Relaxed crystal structures

Zr5Sn3P (P63/mcm), relaxed in r2SCAN:
{"group": "P6_3/mcm", "cell": {"a": 8.602, "c": 5.95}, "sites": [["Zr", "4d", "1/3", "2/3", 0], ["Zr", "6g", 0.25, 0, 0.25], ["Sn", "6g", 0.6004, 0, 0.25], ["P", "2b", 0, 0, 0]]}

Zr2Ge (I4/mcm), relaxed in LDA:
{"group": "I4/mcm", "cell": {"a": 6.527, "c": 5.339}, "sites": [["Zr", "8h", 0.156, 0.656, 0], ["Ge", "4a", 0, 0, 0.25]]}

Zr5Hg3 (P4/mmm), relaxed in r2SCAN:
{"group": "P4/mmm", "cell": {"a": 3.185, "c": 17.297}, "sites": [["Zr", "1a", 0, 0, 0], ["Zr", "2g", 0, 0, 0.2457], ["Zr", "2h", 0.5, 0.5, 0.3751], ["Hg", "1b", 0, 0, 0.5], ["Hg", "2h", 0.5, 0.5, 0.1208]]}

Zr5Hg3 (I4/mcm), relaxed in r2SCAN:
{"group": "I4/mcm", "cell": {"a": 11.32, "c": 5.5}, "sites": [["Zr", "4b", 0, 0.5, 0.25], ["Zr", "16k", 0.0813, 0.2229, 0], ["Hg", "4a", 0, 0, 0.25], ["Hg", "8h", 0.1637, 0.6637, 0]]}
